Relaxed surfaces of BeHg2Te3 (Imm2)

Miller indices refer to the conventional cell with roughly a = 4.3 Å, b = 13.3 Å, c = 6.2 Å. A slab's termination, or an adsorbate's site, needn't be the most stable one. Unless it was free, the lattice is the bulk crystal's, which may come from another functional.

A (132) slab (5 Be, 10 Hg and 15 Te atoms), relaxed in r2SCAN+rVV10 with the first 6 atoms held:
30
Lattice="7.593 0 0 0.1233 10.7495 0 0 0 23.5208" pbc="T T F"
Te 5.218 4.604 11.54
Be 5.125 7.119 11.747
Hg 7.621 10.705 11.699
Hg 2.633 3.537 11.79
Te 7.419 7.902 11.787
Te 2.607 0.732 11.981
Te 2.392 0.64 7.12
Te 0.225 8.452 7.088
Te 5.447 4.205 7.31
Hg 5.668 6.9 7.836
Hg 2.929 3.243 7.892
Be 0.412 10.675 7.946
Te 6.392 1.108 9.386
Hg 1.249 7.25 9.41
Be 6.378 3.602 9.476
Hg 3.863 10.74 9.504
Te 1.081 4.419 9.582
Te 3.963 7.931 9.774
Te 3.932 8.132 13.712
Te 6.037 0.78 13.927
Hg 6.172 3.612 14.027
Be 3.906 10.629 13.965
Te 1.337 4.327 14.19
Hg 1.287 7.19 14.174
Be 2.89 3.151 15.532
Hg 0.444 10.427 15.64
Hg 5.364 6.825 15.707
Te 2.821 0.796 16.026
Te 4.83 4.197 16.433
Te 0.155 7.875 16.652

A (010) slab (2 Be, 4 Hg and 6 Te atoms), relaxed in r2SCAN+rVV10:
12
Lattice="4.353 0 0 0 6.3064 0 0 0 25.0057" pbc="T T F"
Te 2.177 1.787 7.014
Hg 0 0.257 7.741
Be 2.177 2.99 9.107
Te 0 4.28 9.271
Te 2.177 1.602 11.143
Hg 0 6.126 11.436
Hg 2.177 2.973 13.569
Te 0 4.755 13.863
Te 2.177 1.126 15.735
Be 0 6.143 15.898
Hg 2.177 3.41 17.264
Te 0 4.94 17.992

A (100) slab (5 Be, 10 Hg and 15 Te atoms), relaxed in r2SCAN+rVV10:
30
Lattice="6.3064 0 0 0 13.1109 0 0 0 22.9661" pbc="T T F"
Te 4.844 1.899 6.823
Te 4.844 11.212 6.823
Te 4.354 6.555 7.188
Be 5.937 0 7.733
Hg 5.89 4.314 7.656
Hg 5.89 8.797 7.656
Hg 3.258 2.1 9.14
Hg 3.258 11.011 9.14
Te 1.817 4.534 9.289
Be 3.208 6.555 9.328
Te 1.817 8.576 9.289
Te 1.333 0 9.404
Be 0.015 0 11.483
Te 4.88 1.97 11.483
Hg 0.036 4.388 11.483
Te 4.486 6.555 11.483
Hg 0.036 8.723 11.483
Te 4.88 11.14 11.483
Te 1.333 0 13.562
Be 3.208 6.555 13.638
Te 1.817 4.534 13.677
Te 1.817 8.576 13.677
Hg 3.258 2.1 13.826
Hg 3.258 11.011 13.826
Be 5.937 0 15.233
Hg 5.89 4.314 15.31
Hg 5.89 8.797 15.31
Te 4.354 6.555 15.778
Te 4.844 1.899 16.143
Te 4.844 11.212 16.143

A (130) slab (10 Be, 20 Hg and 30 Te atoms), relaxed in r2SCAN+rVV10:
60
Lattice="6.3064 0 0 0 18.5051 0 0 0 29.8078" pbc="T T F"
Hg 0.016 15.603 8.321
Te 4.762 4.655 8.4
Hg 0.004 9.205 8.449
Te 1.815 13.68 8.357
Be 6.178 2.94 8.719
Te 2.04 7.575 8.717
Te 4.571 17.525 8.747
Te 4.249 10.78 8.836
Te 1.383 1.275 8.864
Hg 6.301 12.355 10.145
Hg 3.148 3.12 10.208
Hg 3.062 15.56 10.177
Hg 0.008 6.216 10.275
Be 3.116 9.125 10.33
Be 6.163 0 10.384
Te 1.671 10.605 11.65
Te 4.838 1.479 11.776
Te 1.168 16.924 11.822
Te 4.42 7.643 11.862
Te 4.815 14.07 11.855
Te 1.694 4.75 11.995
Hg 2.971 0.002 13.268
Hg 6.207 9.227 13.337
Hg 3.093 12.381 13.308
Be 6.208 15.413 13.335
Be 3.103 6.156 13.39
Hg 6.226 3.189 13.54
Te 4.811 16.865 14.692
Te 1.677 7.567 14.772
Te 1.199 13.861 14.82
Te 4.352 4.68 14.988
Te 4.83 10.975 15.036
Te 1.658 1.676 15.115
Hg 3.073 15.352 16.268
Be 6.256 12.386 16.418
Hg 6.124 0.034 16.54
Be 3.055 3.128 16.473
Hg 6.246 6.161 16.499
Hg 3.054 9.314 16.471
Te 4.847 13.792 17.812
Te 1.267 10.899 17.946
Te 4.322 1.618 17.986
Te 1.662 4.471 17.953
Te 1.684 17.063 18.032
Te 4.824 7.936 18.157
Be 3.009 0.037 19.424
Be 6.269 9.417 19.477
Hg 3.162 12.326 19.532
Hg 6.215 2.982 19.631
Hg 6.301 15.422 19.6
Hg 3.148 6.187 19.663
Te 4.537 17.267 20.944
Te 1.096 7.761 20.972
Te 1.418 1.017 21.06
Te 5.193 10.966 21.091
Be 3.024 15.601 21.088
Hg 3.157 9.337 21.358
Te 1.609 13.887 21.408
Hg 3.169 2.938 21.487
Te 4.968 4.862 21.451
